Relaxed crystal structures

Li2Zn3O4 (P-4m2), relaxed in r2SCAN:
{"group": "P-4m2", "cell": {"a": 3.223, "c": 18.266}, "sites": [["O", "1a", 0, 0, 0], ["O", "2f", 0.5, 0.5, 0.1226], ["O", "2e", 0, 0, 0.2512], ["O", "2f", 0.5, 0.5, 0.3756], ["O", "1d", 0, 0, 0.5], ["Li", "2g", 0, 0.5, 0.0535], ["Li", "2g", 0, 0.5, 0.9266], ["Zn", "2g", 0, 0.5, 0.1891], ["Zn", "2g", 0, 0.5, 0.6866], ["Zn", "2g", 0, 0.5, 0.4378]]}

Li8Bi2O7 (Cm), relaxed in r2SCAN:
{"group": "Cm", "cell": {"a": 6.872, "b": 6.366, "c": 9.311, "beta": 95.75}, "sites": [["Li", "2a", 0.2094, 0, 0.1912], ["Li", "2a", 0.7317, 0, 0.7572], ["Li", "2a", 0.1769, 0, 0.9502], ["Li", "2a", 0.6978, 0, 0.1048], ["Li", "4b", -0.0666, 0.2592, 0.9243], ["Li", "4b", 0.9531, 0.2386, 0.1723], ["Bi", "2a", 0.1746, 0, 0.6483], ["Bi", "2a", 0.6404, 0, 0.4116], ["O", "2a", -0.0432, 0, 0.048], ["O", "2a", -0.0777, 0.5, 0.0596], ["O", "2a", 0.8715, 0, 0.5844], ["O", "4b", 0.1612, 0.2268, 0.8067], ["O", "4b", 0.7225, 0.2293, 0.2756]]}

Li8Bi2O7 (C2/m), relaxed in r2SCAN:
{"group": "C2/m", "cell": {"a": 6.938, "b": 6.445, "c": 9.124, "beta": 95.22}, "sites": [["Li", "4i", 0.2203, 0, 0.1834], ["Li", "4i", 0.2419, 0, 0.9171], ["Li", "8j", 0.0021, 0.2597, 0.8751], ["Bi", "4i", 0.2733, 0, 0.6118], ["O", "2a", 0, 0, 0], ["O", "2b", 0, 0.5, 0], ["O", "2c", 0, 0, 0.5], ["O", "8j", 0.2317, 0.226, 0.7675]]}

Li8Bi2O7 (C2/m), relaxed in r2SCAN:
{"group": "C2/m", "cell": {"a": 6.788, "b": 6.373, "c": 9.661, "beta": 105.74}, "sites": [["Li", "4i", 0.0334, 0, 0.1055], ["Li", "4i", 0.551, 0, 0.1357], ["Li", "8j", 0.7978, 0.2456, 0.1275], ["Bi", "4i", 0.2158, 0, 0.3854], ["O", "4i", 0.2554, 0, 0.0031], ["O", "2c", 0, 0, 0.5], ["O", "8j", 0.0871, 0.2286, 0.2317]]}

Li8Sb2O7 (Cm), relaxed in r2SCAN:
{"group": "Cm", "cell": {"a": 6.968, "b": 6.318, "c": 9.042, "beta": 96.52}, "sites": [["Li", "2a", 0.2094, 0, 0.197], ["Li", "2a", 0.7065, 0, 0.7396], ["Li", "2a", 0.1687, 0, 0.9463], ["Li", "2a", 0.691, 0, 0.0981], ["Li", "4b", 0.9223, 0.2574, 0.914], ["Li", "4b", 0.9486, 0.2395, 0.1707], ["Sb", "2a", 0.1543, 0, 0.6413], ["Sb", "2a", 0.6538, 0, 0.408], ["O", "2a", 0.9498, 0, 0.0427], ["O", "2a", 0.9147, 0.5, 0.0533], ["O", "2a", 0.871, 0, 0.5757], ["O", "4b", 0.1487, 0.2214, 0.7931], ["O", "4b", 0.7186, 0.2211, 0.274]]}

Li2Zn3O4 (P-4m2), relaxed in PBEsol:
{"group": "P-4m2", "cell": {"a": 3.226, "c": 18.212}, "sites": [["O", "1a", 0, 0, 0], ["O", "2f", 0.5, 0.5, 0.1231], ["O", "2e", 0, 0, 0.2514], ["O", "2f", 0.5, 0.5, 0.3757], ["O", "1d", 0, 0, 0.5], ["Li", "2g", 0, 0.5, 0.0533], ["Li", "2g", 0, 0.5, 0.9258], ["Zn", "2g", 0, 0.5, 0.1894], ["Zn", "2g", 0, 0.5, 0.6864], ["Zn", "2g", 0, 0.5, 0.4379]]}

Li2Zn3O4 (Pmn21), relaxed in r2SCAN:
{"group": "Pmn2_1", "cell": {"a": 3.201, "b": 12.97, "c": 4.619}, "sites": [["O", "2a", 0, 0.06, 0.0615], ["O", "2a", 0, 0.8127, 0], ["O", "2a", 0, 0.3164, -0.0101], ["O", "2a", 0, 0.5628, -0.0095], ["Li", "2a", 0, 0.9138, 0.305], ["Li", "2a", 0, 0.9511, 0.7997], ["Zn", "2a", 0, 0.1979, 0.2507], ["Zn", "2a", 0, 0.6874, 0.2377], ["Zn", "2a", 0, 0.4398, 0.2406]]}

Li6Zn5O8 (Pmm2), relaxed in r2SCAN:
{"group": "Pmm2", "cell": {"a": 3.216, "b": 12.989, "c": 4.602}, "sites": [["O", "1a", 0, 0, 0.07], ["Li", "1c", 0.5, 0, 0.8327], ["Li", "1c", 0.5, 0, 0.3242], ["O", "2h", 0.5, 0.1211, 0.5751], ["Li", "2g", 0, 0.1409, 0.3105], ["Li", "2g", 0, 0.1161, 0.8121], ["O", "2g", 0, 0.2492, 0.0097], ["Zn", "2h", 0.5, 0.2602, 0.7595], ["O", "2h", 0.5, 0.3779, 0.498], ["Zn", "2g", 0, 0.3746, 0.247], ["O", "1b", 0, 0.5, 1.0009], ["Zn", "1d", 0.5, 0.5, 0.7518]]}
